Relaxed structures from a DFT study of these cases:
- Rh (Fm-3m)
- pseudomorphic Rh on Cu(110)

They can include metastable forms and reference structures, such as a clean host or a free molecule. Learned potentials proposed many of the starting structures, and made any amorphous part.

Whole layers (Cu11Rh, net moment 0.8 μB), relaxed in r2SCAN+rVV10 with the first 3 atoms held:
12
Lattice="2.5177 0 0 0 3.5606 0 0 0 34.6" pbc="T T F"
Cu 0 0 2
Cu 1.259 1.78 3.259
Cu 0 0 4.518
Cu 1.259 1.78 5.777
Cu 0 0 7.036
Cu 1.259 1.78 8.296
Cu 0 0 9.552
Cu 1.259 1.78 10.817
Cu 0 0 12.067
Cu 1.259 1.78 13.329
Cu 0 0 14.597
Rh 1.259 1.78 15.917

Whole layers (Cu11Rh), relaxed in PBEsol with the first 3 atoms held:
12
Lattice="2.52 0 0 0 3.5638 0 0 0 34.6311" pbc="T T F"
Cu 0 0 2.002
Cu 1.26 1.782 3.262
Cu 0 0 4.522
Cu 1.26 1.782 5.78
Cu 0 0 7.04
Cu 1.26 1.782 8.301
Cu 0 0 9.559
Cu 1.26 1.782 10.824
Cu 0 0 12.075
Cu 1.26 1.782 13.337
Cu 0 0 14.61
Rh 1.26 1.782 15.915

Whole layers (Cu11Rh), relaxed in rev-vdW-DF2 with the first 3 atoms held:
12
Lattice="2.5511 0 0 0 3.6078 0 0 0 35.0588" pbc="T T F"
Cu 0 0 2.026
Cu 1.276 1.804 3.302
Cu 0 0 4.578
Cu 1.276 1.804 5.853
Cu 0 0 7.129
Cu 1.276 1.804 8.405
Cu 0 0 9.678
Cu 1.276 1.804 10.96
Cu 0 0 12.227
Cu 1.276 1.804 13.505
Cu 0 0 14.796
Rh 1.276 1.804 16.108

Whole layers (Cu11Rh), relaxed in RPBE with the first 3 atoms held:
12
Lattice="2.5973 0 0 0 3.6731 0 0 0 35.6934" pbc="T T F"
Cu 0 0 2.063
Cu 1.299 1.837 3.362
Cu 0 0 4.661
Cu 1.299 1.837 5.958
Cu 0 0 7.255
Cu 1.299 1.837 8.556
Cu 0 0 9.85
Cu 1.299 1.837 11.156
Cu 0 0 12.443
Cu 1.299 1.837 13.744
Cu 0 0 15.063
Rh 1.299 1.837 16.369

Whole layers (Cu11Rh2), relaxed in PBEsol with the first 3 atoms held:
13
Lattice="2.52 0 0 0 3.5638 0 0 0 34.6311" pbc="T T F"
Cu 0 0 2.002
Cu 1.26 1.782 3.262
Cu 0 0 4.522
Cu 1.26 1.782 5.779
Cu 0 0 7.039
Cu 1.26 1.782 8.297
Cu 0 0 9.559
Cu 1.26 1.782 10.816
Cu 0 0 12.075
Cu 1.26 1.782 13.334
Cu 0 0 14.577
Rh 1.26 1.782 16.009
Rh 0 0 17.28

Whole layers (Cu11Rh2), relaxed in rev-vdW-DF2 with the first 3 atoms held:
13
Lattice="2.5511 0 0 0 3.6078 0 0 0 35.0588" pbc="T T F"
Cu 0 0 2.026
Cu 1.276 1.804 3.302
Cu 0 0 4.578
Cu 1.276 1.804 5.851
Cu 0 0 7.128
Cu 1.276 1.804 8.4
Cu 0 0 9.678
Cu 1.276 1.804 10.95
Cu 0 0 12.225
Cu 1.276 1.804 13.5
Cu 0 0 14.754
Rh 1.276 1.804 16.202
Rh 0 0 17.472

Whole layers (Cu11Rh2), relaxed in RPBE with the first 3 atoms held:
13
Lattice="2.5973 0 0 0 3.6731 0 0 0 35.6934" pbc="T T F"
Cu 0 0 2.063
Cu 1.299 1.837 3.362
Cu 0 0 4.661
Cu 1.299 1.837 5.958
Cu 0 0 7.257
Cu 1.299 1.837 8.553
Cu 0 0 9.855
Cu 1.299 1.837 11.149
Cu 0 0 12.45
Cu 1.299 1.837 13.747
Cu 0 0 15.022
Rh 1.299 1.837 16.497
Rh 0 0 17.736

Whole layers (Cu11Rh2, net moment 0.7 μB), relaxed in r2SCAN+rVV10 with the first 3 atoms held:
13
Lattice="2.5177 0 0 0 3.5606 0 0 0 34.6" pbc="T T F"
Cu 0 0 2
Cu 1.259 1.78 3.259
Cu 0 0 4.518
Cu 1.259 1.78 5.776
Cu 0 0 7.034
Cu 1.259 1.78 8.291
Cu 0.001 0 9.552
Cu 1.26 1.78 10.807
Cu 0.001 0 12.065
Cu 1.26 1.78 13.322
Cu 0.001 0 14.564
Rh 1.26 1.78 15.998
Rh 0.001 0 17.293

Whole layers (Cu11Rh2), relaxed in r2SCAN+rVV10 with the first 3 atoms held:
13
Lattice="2.5177 0 0 0 3.5606 0 0 0 34.6" pbc="T T F"
Cu 0 0 2
Cu 1.259 1.78 3.259
Cu 0 0 4.518
Cu 1.259 1.78 5.775
Cu 0 0 7.034
Cu 1.259 1.78 8.291
Cu 0 0 9.551
Cu 1.259 1.78 10.807
Cu 0 0 12.066
Cu 1.259 1.78 13.316
Cu 0 0 14.582
Rh 1.259 1.78 15.965
Rh 1.259 0 17.605

Whole layers (Cu11Rh2, net moment 0.4 μB), relaxed in r2SCAN+rVV10 with the first 3 atoms held:
13
Lattice="2.5177 0 0 0 3.5606 0 0 0 34.6" pbc="T T F"
Cu 0 0 2
Cu 1.259 1.78 3.259
Cu 0 0 4.518
Cu 1.259 1.78 5.775
Cu 0 0 7.032
Cu 1.259 1.78 8.291
Cu 0 0 9.547
Cu 1.259 1.78 10.81
Cu 0 0 12.05
Cu 1.259 1.78 13.349
Cu 0 0 14.497
Rh 0 1.78 16.214
Rh 1.259 0 17.445

Whole layers (Cu11Rh2, net moment 0.3 μB), relaxed in r2SCAN+rVV10 with the first 3 atoms held:
13
Lattice="2.5177 0 0 0 3.5606 0 0 0 34.6" pbc="T T F"
Cu 0 0 2
Cu 1.259 1.78 3.259
Cu 0 0 4.518
Cu 1.259 1.78 5.774
Cu 0 0 7.032
Cu 1.259 1.78 8.289
Cu 0 0 9.545
Cu 1.259 1.78 10.808
Cu 0 0 12.044
Cu 1.259 1.78 13.357
Cu 0 0 14.487
Rh 0 1.78 16.203
Rh 0 0 17.837

Whole layers (Cu11Rh3), relaxed in PBEsol with the first 3 atoms held:
14
Lattice="2.52 0 0 0 3.5638 0 0 0 34.6311" pbc="T T F"
Cu 0 0 2.002
Cu 1.26 1.782 3.262
Cu 0 0 4.522
Cu 1.26 1.782 5.778
Cu 0 0 7.037
Cu 1.26 1.782 8.294
Cu 0 0 9.553
Cu 1.26 1.782 10.814
Cu 0 0 12.066
Cu 1.26 1.782 13.334
Cu 0 0 14.572
Rh 1.26 1.782 15.952
Rh 0 0 17.367
Rh 1.26 1.782 18.708

Whole layers (Cu11Rh3), relaxed in rev-vdW-DF2 with the first 3 atoms held:
14
Lattice="2.5511 0 0 0 3.6078 0 0 0 35.0588" pbc="T T F"
Cu 0 0 2.026
Cu 1.276 1.804 3.302
Cu 0 0 4.578
Cu 1.276 1.804 5.85
Cu 0 0 7.124
Cu 1.276 1.804 8.397
Cu 0 0 9.671
Cu 1.276 1.804 10.947
Cu 0 0 12.215
Cu 1.276 1.804 13.498
Cu 0 0 14.75
Rh 1.276 1.804 16.14
Rh 0 0 17.559
Rh 1.276 1.804 18.907

Whole layers (Cu11Rh3), relaxed in RPBE with the first 3 atoms held:
14
Lattice="2.5973 0 0 0 3.6731 0 0 0 35.6934" pbc="T T F"
Cu 0 0 2.063
Cu 1.299 1.837 3.362
Cu 0 0 4.661
Cu 1.299 1.837 5.956
Cu 0 0 7.253
Cu 1.299 1.837 8.549
Cu 0 0 9.846
Cu 1.299 1.837 11.146
Cu 0 0 12.436
Cu 1.299 1.837 13.744
Cu 0 0 15.018
Rh 1.299 1.837 16.424
Rh 0 0 17.833
Rh 1.299 1.837 19.174

Whole layers (Cu11Rh3), relaxed in r2SCAN+rVV10 with the first 3 atoms held:
14
Lattice="2.5177 0 0 0 3.5606 0 0 0 34.6" pbc="T T F"
Cu 0 0 2
Cu 1.259 1.78 3.259
Cu 0 0 4.518
Cu 1.258 1.78 5.775
Cu 2.516 0 7.033
Cu 1.256 1.78 8.291
Cu 2.513 0 9.55
Cu 1.253 1.78 10.807
Cu 2.511 0 12.066
Cu 1.25 1.78 13.316
Cu 2.506 0 14.581
Rh 1.246 1.78 15.941
Rh 1.244 0 17.702
Rh 2.502 1.78 18.976

Whole layers (Cu11Rh3, net moment 0.3 μB), relaxed in r2SCAN+rVV10 with the first 3 atoms held:
14
Lattice="2.5177 0 0 0 3.5606 0 0 0 34.6" pbc="T T F"
Cu 0 0 2
Cu 1.259 1.78 3.259
Cu 0 0 4.518
Cu 1.259 1.78 5.776
Cu 0 0 7.036
Cu 1.259 1.78 8.293
Cu 0 0 9.555
Cu 1.259 1.78 10.811
Cu 0 0 12.072
Cu 1.259 1.78 13.327
Cu 0 0 14.586
Rh 1.259 1.78 15.969
Rh 1.259 0 17.721
Rh 1.259 1.78 19.364

Whole layers (Cu11Rh3, net moment 0.6 μB), relaxed in r2SCAN+rVV10 with the first 3 atoms held:
14
Lattice="2.5177 0 0 0 3.5606 0 0 0 34.6" pbc="T T F"
Cu 0 0 2
Cu 1.259 1.78 3.259
Cu 0 0 4.518
Cu 1.261 1.78 5.775
Cu 0.005 0 7.032
Cu 1.266 1.78 8.289
Cu 0.01 0 9.547
Cu 1.271 1.78 10.806
Cu 0.015 0 12.058
Cu 1.276 1.78 13.323
Cu 0.019 0 14.559
Rh 1.28 1.78 15.943
Rh 0.021 0 17.376
Rh 1.28 1.78 18.743

Whole layers (Cu11Rh3, net moment 0.6 μB), relaxed in r2SCAN+rVV10 with the first 3 atoms held:
14
Lattice="2.5177 0 0 0 3.5606 0 0 0 34.6" pbc="T T F"
Cu 0 0 2
Cu 1.259 1.78 3.259
Cu 0 0 4.518
Cu 1.259 1.78 5.775
Cu 0 0 7.033
Cu 1.259 1.78 8.292
Cu 0 0 9.547
Cu 1.259 1.78 10.813
Cu 0 0 12.044
Cu 1.259 1.78 13.365
Cu 0 0 14.484
Rh 0 1.78 16.148
Rh 1.259 0 17.551
Rh 1.259 1.78 19.207

Whole layers (Cu11Rh3, net moment 0.5 μB), relaxed in r2SCAN+rVV10 with the first 3 atoms held:
14
Lattice="2.5177 0 0 0 3.5606 0 0 0 34.6" pbc="T T F"
Cu 0 0 2
Cu 1.259 1.78 3.259
Cu 0 0 4.518
Cu 1.259 1.78 5.775
Cu 0 0 7.033
Cu 1.259 1.78 8.291
Cu 0 0 9.547
Cu 1.259 1.78 10.812
Cu 0 0 12.045
Cu 1.259 1.78 13.368
Cu 0 0 14.477
Rh 0 1.78 16.145
Rh 0 0 17.945
Rh 1.259 1.78 19.184

Whole layers (Cu11Rh3), relaxed in r2SCAN+rVV10 with the first 3 atoms held:
14
Lattice="2.5177 0 0 0 3.5606 0 0 0 34.6" pbc="T T F"
Cu 0 0 2
Cu 1.259 1.78 3.259
Cu 0 0 4.518
Cu 1.259 1.78 5.775
Cu 0 0 7.031
Cu 1.259 1.78 8.291
Cu 0 0 9.546
Cu 1.259 1.78 10.808
Cu 0.001 0 12.054
Cu 1.26 1.78 13.32
Cu 0.002 0 14.555
Rh 1.261 1.78 15.943
Rh 0.002 0 17.375
Rh 0.002 1.78 19.016

Whole layers (Cu11Rh, net moment 0.6 μB), relaxed in r2SCAN+rVV10 with the first 3 atoms held:
12
Lattice="2.5177 0 0 0 3.5606 0 0 0 34.6" pbc="T T F"
Cu 0 0 2
Cu 1.259 1.78 3.259
Cu 0 0 4.518
Cu 1.259 1.78 5.776
Cu 0 0 7.044
Cu 1.259 1.78 8.297
Cu 0 0 9.567
Cu 1.259 1.78 10.818
Cu 0 0 12.084
Cu 1.259 1.78 13.336
Rh 0 0 14.755
Cu 1.259 1.78 16.021

Whole layers (Cu11Rh), relaxed in PBEsol with the first 3 atoms held:
12
Lattice="2.52 0 0 0 3.5638 0 0 0 34.6311" pbc="T T F"
Cu 0 0 2.002
Cu 1.26 1.782 3.262
Cu 0 0 4.522
Cu 1.26 1.782 5.779
Cu 0 0 7.046
Cu 1.26 1.782 8.301
Cu 0 0 9.571
Cu 1.26 1.782 10.822
Cu 0 0 12.088
Cu 1.26 1.782 13.342
Rh 0 0 14.75
Cu 1.26 1.782 15.999

Whole layers (Cu11Rh), relaxed in rev-vdW-DF2 with the first 3 atoms held:
12
Lattice="2.5511 0 0 0 3.6078 0 0 0 35.0588" pbc="T T F"
Cu 0 0 2.026
Cu 1.276 1.804 3.302
Cu 0 0 4.578
Cu 1.276 1.804 5.852
Cu 0 0 7.136
Cu 1.276 1.804 8.405
Cu 0 0 9.692
Cu 1.276 1.804 10.96
Cu 0 0 12.241
Cu 1.276 1.804 13.512
Rh 0 0 14.929
Cu 1.276 1.804 16.2

Whole layers (Cu11Rh, net moment 0.3 μB), relaxed in RPBE with the first 3 atoms held:
12
Lattice="2.5973 0 0 0 3.6731 0 0 0 35.6934" pbc="T T F"
Cu 0 0 2.063
Cu 1.299 1.837 3.362
Cu 0 0 4.661
Cu 1.299 1.837 5.957
Cu 0 0 7.264
Cu 1.299 1.837 8.557
Cu 0 0 9.866
Cu 1.299 1.837 11.157
Cu 0 0 12.46
Cu 1.299 1.837 13.755
Rh 0 0 15.182
Cu 1.299 1.837 16.453
